Relaxed surfaces of SiCu4 (P213)

Miller indices refer to the conventional cell with roughly a = 6.2 Å. A slab's termination, or an adsorbate's site, needn't be the most stable one. Unless it was free, the lattice is the bulk crystal's, which may come from another functional.

A (110) slab (48 Cu and 12 Si atoms), relaxed in r2SCAN:
60
Lattice="6.1591 0 0 0 8.7103 0 0 0 26.5363" pbc="T T F"
Cu 4.845 2.47 7.277
Cu 3.596 6.567 7.348
Si 4.25 0.101 7.416
Cu 2.933 4.165 7.38
Cu 2.554 1.686 7.682
Si 5.178 4.832 7.667
Cu 1.272 5.73 8.218
Cu 0.214 0.859 8.267
Cu 0.785 3.294 8.421
Cu 5.494 7.242 8.816
Cu 2.243 8.074 8.806
Cu 3.885 3.259 9.419
Cu 3.36 5.816 9.681
Cu 4.279 0.697 9.751
Si 1.919 1.677 9.907
Cu 5.719 4.924 9.967
Si 1.163 6.547 10.478
Cu 0.416 0.016 10.581
Cu 1.824 4.007 10.716
Cu 5.9 2.508 10.768
Cu 4.916 6.92 11.405
Cu 2.772 8.395 11.466
Cu 3.416 2.168 11.653
Si 4.238 4.35 11.661
Si 4.975 0.525 12.196
Cu 2.67 5.991 12.152
Cu 0.249 5.089 12.458
Cu 1.208 1.421 12.573
Cu 0.784 7.6 12.869
Cu 5.333 2.852 13.266
Cu 2.253 3.68 13.27
Cu 3.864 7.643 13.668
Cu 4.287 5.112 13.963
Cu 3.329 1.444 14.078
Si 1.895 6.008 14.341
Cu 5.749 0.541 14.385
Si 1.158 2.182 14.876
Cu 0.337 4.365 14.883
Cu 5.852 6.848 15.071
Cu 1.837 8.323 15.132
Cu 4.903 2.526 15.82
Cu 2.821 4.025 15.769
Cu 3.495 6.517 15.955
Si 4.243 8.696 16.059
Cu 2.639 1.608 16.569
Si 4.998 4.855 16.629
Cu 1.199 5.836 16.786
Cu 0.281 0.717 16.856
Cu 0.805 3.274 17.117
Cu 5.322 7.169 17.73
Cu 2.415 8.001 17.72
Cu 3.865 3.238 18.116
Cu 4.352 0.803 18.319
Cu 3.293 5.673 18.27
Si 2.098 1.701 18.869
Cu 5.633 4.846 18.854
Si 1.17 6.432 19.12
Cu 6.013 2.368 19.156
Cu 0.516 8.676 19.188
Cu 1.765 4.063 19.259

A (111) slab (48 Cu and 12 Si atoms), relaxed in r2SCAN with the first 20 atoms held:
60
Lattice="8.7103 0 0 4.3551 7.5433 0 0 0 24.2073" pbc="T T F"
Cu 9.821 4.026 10.626
Cu 7.287 4.568 10.626
Cu 9.023 6.492 10.626
Cu 8.163 2.199 11.167
Cu 11.435 5.97 11.167
Cu 6.533 6.918 11.167
Si 0 0 11.65
Cu 6.165 0.684 11.839
Cu 1.865 1.863 11.839
Cu 5.036 4.997 11.839
Cu 4.355 2.514 12.06
Si 3.841 0.297 12.489
Si 6.533 3.178 12.489
Si 2.692 4.068 12.489
Cu 9.078 3.584 13.07
Cu 7.275 5.433 13.07
Cu 9.777 6.07 13.07
Cu 7.968 1.3 13.581
Cu 12.311 6.25 13.581
Cu 5.852 7.537 13.581
Cu 8.956 1.377 7.284
Cu 5.425 6.643 7.284
Cu 11.751 7.067 7.284
Cu 2.676 0.995 7.62
Cu 6.511 1.82 7.62
Cu 3.879 4.729 7.62
Si 4.355 2.514 8.062
Cu 10.55 3.233 8.248
Cu 6.235 4.333 8.248
Cu 9.345 7.52 8.248
Cu 8.71 5.029 8.477
Si 8.154 2.857 8.883
Si 10.87 5.633 8.883
Si 7.107 6.597 8.883
Cu 7.245 0.405 9.58
Cu 1.084 1.066 9.58
Cu 4.737 6.072 9.58
Cu 3.637 1.218 10.051
Cu 5.837 2.541 10.051
Cu 3.591 3.784 10.051
Cu 5.491 1.498 14.161
Cu 2.907 2.039 14.161
Cu 4.668 4.007 14.161
Cu 7.074 3.444 14.677
Cu 10.901 4.404 14.677
Cu 8.156 7.238 14.677
Si 8.71 5.029 15.109
Cu 9.369 2.423 15.55
Cu 6.124 5.762 15.55
Cu 10.638 6.902 15.55
Cu 0 0 15.786
Si 2.26 0.676 16.184
Si 6.995 1.619 16.184
Si 3.811 5.248 16.184
Cu 4.67 1.131 16.504
Cu 3 2.934 16.504
Cu 5.396 3.479 16.504
Cu 7.813 3.887 16.968
Cu 10.148 4.823 16.968
Cu 8.17 6.377 16.968

A (221) slab (80 Cu and 20 Si atoms), relaxed in r2SCAN with the first 32 atoms held:
100
Lattice="8.7103 0 0 4.3551 13.0654 0 0 0 24.2571" pbc="T T F"
Si 2.178 3.841 10.244
Si 4.355 0.555 10.301
Cu 1.81 1.264 10.297
Cu 5.466 9.957 10.273
Cu 7.08 11.975 10.265
Cu 7.956 7.095 10.459
Cu 4.723 4.39 10.693
Si 8.196 1.069 11.028
Cu 9.391 11.221 11.176
Cu 3.808 8.346 11.291
Cu 9.023 5.071 11.655
Cu 3.612 2.331 11.806
Cu 6.22 8.205 12.029
Cu 6.533 5.628 12.06
Cu 8.71 8.893 12.065
Si 7.047 10.505 12.055
Cu 5.422 12.589 12.069
Cu 5.852 1.074 12.162
Cu 7.287 3.22 12.179
Cu 11.63 11.976 12.243
Cu 1.11 2.699 12.326
Cu 2.725 4.716 12.318
Si 10.888 9.648 12.297
Si 4.355 6.361 12.354
Cu 10.52 7.071 12.35
Cu 7.956 12.901 12.512
Cu 4.723 10.197 12.746
Si 8.196 6.875 13.081
Cu 5.036 3.963 13.229
Cu 8.163 1.087 13.344
Cu 9.023 10.878 13.708
Cu 3.612 8.138 13.859
Cu 8.25 9.78 7.286
Cu 5.04 12.794 7.347
Cu 4.551 6.453 7.815
Si 11.393 12.072 7.811
Cu 7.72 3.612 7.925
Cu 10.852 7.042 7.964
Cu 10.613 9.683 7.964
Cu 4.353 10.437 7.961
Cu 5.468 0.973 8.086
Cu 1.394 2.402 8.107
Cu 6.989 6.148 8.089
Si 6.576 11.102 8.092
Cu 2.905 0.357 8.208
Cu 2.931 4.667 8.187
Si 8.672 7.761 8.224
Cu 6.186 8.547 8.219
Cu 5.365 4.2 8.266
Cu 7.939 1.242 8.489
Cu 9.11 11.671 8.59
Si 3.812 8.389 8.889
Cu 9.306 5.383 8.987
Cu 3.778 2.513 9.07
Cu 4.641 12.293 9.729
Cu 7.957 9.59 9.797
Si 7.025 4.763 9.942
Cu 6.188 2.417 9.984
Cu 10.896 12.83 10.028
Cu 8.701 3.112 10.066
Cu 5.437 6.837 10.066
Cu 10.181 8.349 10.119
Cu 11.642 10.465 10.148
Cu 2.89 6.188 10.212
Cu 1.846 0.959 14.031
Cu 4.35 1.577 14.094
Cu 9.782 5.346 14.145
Cu 6.587 11.473 14.107
Si 2.698 3.28 14.155
Cu 5.841 6.908 14.248
Cu 7.256 9.03 14.174
Cu 7.296 4.722 14.28
Cu 11.431 10.464 14.349
Si 6.556 2.407 14.406
Cu 9.839 8.47 14.36
Si 4.351 12.14 14.361
Cu 10.498 12.833 14.392
Cu 3.593 5.681 14.537
Cu 9.129 2.94 14.932
Cu 8.166 6.891 15.418
Cu 5.005 9.852 15.411
Si 8.145 12.716 15.556
Cu 4.682 3.601 15.764
Cu 7.998 0.909 15.864
Cu 2.86 1.786 16.125
Cu 9.754 11.101 16.153
Cu 5.781 12.642 16.177
Cu 5.506 1.217 16.298
Cu 2.183 4.223 16.258
Cu 10.647 6.779 16.254
Cu 4.372 7.596 16.293
Si 11.299 9.158 16.309
Cu 7.332 10.56 16.252
Si 8.691 4.899 16.409
Si 6.593 8.329 16.416
Cu 7.056 3.263 16.488
Cu 6.219 5.729 16.499
Cu 12.136 11.581 16.453
Cu 8.975 8.798 16.664
Si 3.948 5.458 16.998

A (210) slab (64 Cu and 16 Si atoms), relaxed in r2SCAN:
80
Lattice="6.1591 0 0 0 13.7722 0 0 0 25.3785" pbc="T T F"
Cu 4.273 9.067 7.318
Si 4.296 3.744 7.612
Si 1.967 9.865 7.64
Cu 0.476 8.087 7.711
Cu 3.809 11.511 7.724
Cu 4.879 6.066 8.039
Cu 2.568 5.104 8.277
Cu 5.293 1.776 8.473
Cu 5.688 12.981 8.533
Cu 0.252 4.106 8.578
Cu 2.781 7.553 8.557
Cu 5.951 10.447 8.605
Cu 3.392 0.151 8.742
Cu 2.422 2.54 8.694
Cu 1.779 11.865 9.084
Si 5.033 8.071 9.364
Si 1.161 0.545 9.455
Cu 0.779 6.338 9.527
Cu 3.442 9.829 9.545
Cu 4.345 3.578 10.011
Cu 1.229 8.839 10.071
Si 4.288 11.944 10.064
Si 1.933 4.374 10.404
Cu 3.865 6.077 10.355
Cu 0.472 2.535 10.489
Cu 4.934 0.595 10.718
Cu 5.376 9.979 11.116
Cu 0.27 12.343 11.087
Cu 2.636 13.295 11.076
Cu 2.816 2.006 11.234
Cu 5.93 4.88 11.496
Cu 5.752 7.418 11.464
Cu 3.352 8.344 11.51
Cu 2.245 10.762 11.452
Cu 1.85 6.303 11.92
Si 5.024 2.557 12.206
Cu 3.425 4.292 12.216
Cu 0.787 0.786 12.292
Si 1.174 8.791 12.484
Cu 4.317 11.899 12.502
Cu 1.237 3.25 12.877
Si 4.254 6.359 12.894
Cu 3.867 0.591 13.086
Cu 0.345 10.858 13.163
Si 1.944 12.593 13.173
Cu 4.93 8.846 13.458
Cu 5.324 4.387 13.927
Cu 0.273 6.806 13.868
Cu 2.673 7.731 13.914
Cu 2.851 10.269 13.883
Cu 5.895 13.144 14.144
Cu 5.716 1.854 14.303
Cu 3.349 2.806 14.291
Cu 2.296 5.17 14.263
Cu 1.854 0.782 14.66
Cu 3.551 12.614 14.889
Cu 0.786 9.073 15.024
Si 5.012 10.776 14.975
Si 1.209 3.206 15.315
Cu 4.309 6.31 15.307
Cu 1.266 11.572 15.367
Cu 0.362 5.32 15.834
Si 4.241 0.832 15.924
Cu 3.858 8.812 15.852
Si 1.954 7.078 16.015
Cu 4.858 3.284 16.295
Cu 0.312 1.226 16.636
Cu 5.501 12.61 16.685
Cu 2.608 2.169 16.846
Cu 2.871 4.702 16.774
Cu 5.86 7.596 16.822
Cu 3.331 11.043 16.801
Cu 2.214 13.374 16.906
Cu 5.648 10.045 17.102
Cu 1.8 9.083 17.34
Cu 0.729 3.638 17.655
Si 5.047 5.285 17.739
Cu 3.556 7.062 17.667
Si 1.216 11.405 17.767
Cu 1.194 6.083 18.06

A (211) slab (80 Cu and 20 Si atoms), relaxed in r2SCAN with the first 37 atoms held:
100
Lattice="8.7103 0 0 0 10.6679 0 0 0 26.7321" pbc="T T F"
Cu 7.08 10.445 11.119
Cu 2.178 0.67 11.435
Cu 5.852 4.005 11.403
Si 2.178 7.371 11.435
Cu 0.681 9.303 11.429
Si 7.047 8.211 11.732
Cu 3.612 5.236 11.839
Si 0 1.099 12.099
Cu 4.723 7.561 12.119
Cu 8.163 3.333 12.377
Cu 6.165 1.68 12.505
Cu 1.11 5.236 12.476
Cu 7.287 5.747 12.657
Cu 2.92 9.303 12.735
Cu 1.865 2.792 12.898
Cu 5.422 9.904 12.947
Si 3.841 1.099 12.989
Cu 4.355 3.333 13.324
Cu 0.313 7.561 13.298
Cu 7.956 9.904 13.489
Cu 2.725 6.889 13.634
Cu 1.497 0.449 13.918
Si 6.533 3.815 13.95
Cu 5.036 5.747 13.943
Cu 6.533 7.782 13.95
Si 2.692 4.655 14.246
Cu 7.968 1.68 14.353
Cu 0.368 4.005 14.633
Si 4.355 8.211 14.613
Cu 3.808 10.445 14.891
Cu 5.466 1.68 14.99
Cu 1.81 8.792 15.02
Cu 2.932 2.191 15.171
Cu 7.275 5.747 15.249
Cu 6.22 9.904 15.413
Cu 1.067 6.348 15.462
Si 8.196 8.211 15.504
Si 8.68 8.253 7.191
Cu 8.243 10.479 7.385
Cu 6.247 8.764 7.59
Cu 1.094 1.732 7.699
Cu 7.455 2.149 7.85
Si 3.773 8.17 7.839
Cu 2.972 5.795 7.885
Cu 1.881 9.848 7.872
Cu 5.448 6.457 8.055
Cu 0.33 4.033 8.271
Cu 4.343 10.369 8.273
Cu 7.984 6.381 8.422
Cu 2.698 3.398 8.553
Cu 6.568 4.271 8.715
Si 6.508 0.245 8.845
Cu 5.035 2.23 8.909
Cu 1.507 7.58 8.868
Si 2.787 1.147 9.172
Cu 7.953 8.778 9.428
Si 4.411 4.616 9.503
Cu 0.385 0.416 9.659
Cu 3.821 6.92 9.907
Cu 1.797 5.245 9.997
Cu 5.457 8.792 10.001
Cu 2.929 9.301 10.146
Cu 7.24 2.204 10.272
Cu 1.067 2.791 10.447
Si 8.139 4.639 10.405
Cu 6.238 6.322 10.382
Cu 4.668 0.455 10.78
Cu 0.007 6.858 10.824
Cu 3.6 2.807 10.97
Cu 4.667 4.031 15.813
Cu 8.692 10.46 15.828
Cu 3.587 6.331 16.046
Cu 7.065 3.323 16.123
Cu 0.694 2.201 16.434
Cu 2.215 4.227 16.443
Si 2.192 0.238 16.528
Cu 5.836 7.507 16.475
Si 7.038 1.074 16.842
Cu 3.596 8.718 16.845
Si 8.708 4.631 17.08
Cu 4.734 0.342 17.194
Cu 8.146 6.867 17.328
Cu 1.114 8.838 17.435
Cu 6.147 5.144 17.687
Cu 2.964 2.125 17.755
Cu 7.311 9.257 17.766
Cu 5.39 2.663 17.858
Cu 1.892 6.198 18.087
Si 3.817 4.397 18.165
Cu 0.352 0.539 18.27
Cu 7.846 2.796 18.468
Cu 4.349 6.664 18.501
Cu 1.409 3.733 18.75
Cu 2.842 10.415 18.696
Cu 5.027 9.044 18.886
Cu 6.471 0.567 18.968
Si 6.597 7.276 19.067
Si 2.673 8.183 19.186
Cu 8.181 5.335 19.253
Cu 0.293 7.732 19.426

A (201) slab (64 Cu and 16 Si atoms), relaxed in r2SCAN:
80
Lattice="6.1591 0 0 0 13.7722 0 0 0 25.2817" pbc="T T F"
Cu 3.304 2.659 7.285
Cu 3.424 7.981 7.503
Cu 5.745 1.899 7.587
Cu 3.835 0.192 7.703
Si 1.13 3.648 7.665
Cu 2.858 5.58 7.958
Si 5.106 6.6 8.237
Cu 4.986 4.215 8.361
Cu 1.214 7.596 8.5
Cu 2.37 10.017 8.478
Si 2.019 12.53 8.494
Cu 5.296 9.18 8.63
Cu 1.772 1.205 8.679
Cu 4.274 11.554 8.725
Cu 5.922 13.557 9.03
Si 4.315 1.873 9.388
Cu 2.704 3.577 9.444
Cu 0.808 5.333 9.454
Cu 0.423 11.208 9.561
Cu 3.316 8.147 9.897
Cu 0.305 2.856 9.965
Cu 3.441 13.587 10.127
Cu 3.882 5.659 10.283
Cu 5.733 7.358 10.397
Si 1.107 9.144 10.373
Cu 2.776 11.2 10.72
Cu 4.911 9.774 11.074
Si 5.025 12.184 11.063
Cu 1.215 13.167 11.134
Cu 2.298 1.746 11.176
Cu 5.37 0.958 11.362
Cu 4.335 3.346 11.371
Si 1.923 4.333 11.449
Cu 1.816 6.766 11.426
Cu 5.897 5.33 11.873
Cu 2.661 9.135 12.128
Si 4.238 7.438 12.158
Cu 0.781 10.876 12.253
Cu 0.399 2.908 12.463
Cu 3.327 13.639 12.619
Cu 0.248 8.397 12.663
Cu 3.479 5.355 12.819
Cu 3.86 11.16 13.029
Si 1.159 0.825 13.124
Cu 5.74 12.9 13.154
Cu 2.817 2.933 13.409
Si 5.002 3.93 13.832
Cu 4.895 1.497 13.855
Cu 1.256 4.918 13.911
Cu 2.29 7.305 13.92
Cu 5.377 6.517 14.106
Cu 4.294 8.868 14.148
Si 1.946 9.852 14.219
Cu 1.831 12.261 14.207
Cu 5.856 10.836 14.562
Cu 2.653 0.905 14.885
Si 4.186 12.891 14.909
Cu 0.803 2.604 14.998
Cu 0.361 8.448 15.155
Cu 3.385 5.408 15.317
Cu 0.236 0.117 15.384
Cu 3.502 10.827 15.721
Cu 3.888 2.93 15.828
Cu 5.783 4.686 15.838
Si 1.235 6.39 15.894
Cu 2.843 8.478 16.251
Cu 4.852 7.059 16.602
Cu 1.195 10.481 16.557
Cu 2.216 12.855 16.652
Cu 4.294 0.667 16.781
Si 5.099 9.505 16.788
Cu 5.449 12.019 16.803
Cu 1.906 4.049 16.921
Si 2.027 1.663 17.044
Cu 5.937 2.684 17.323
Si 4.209 4.615 17.617
Cu 0.755 8.071 17.579
Cu 2.666 6.364 17.695
Cu 0.345 0.282 17.778
Cu 0.225 5.604 17.996
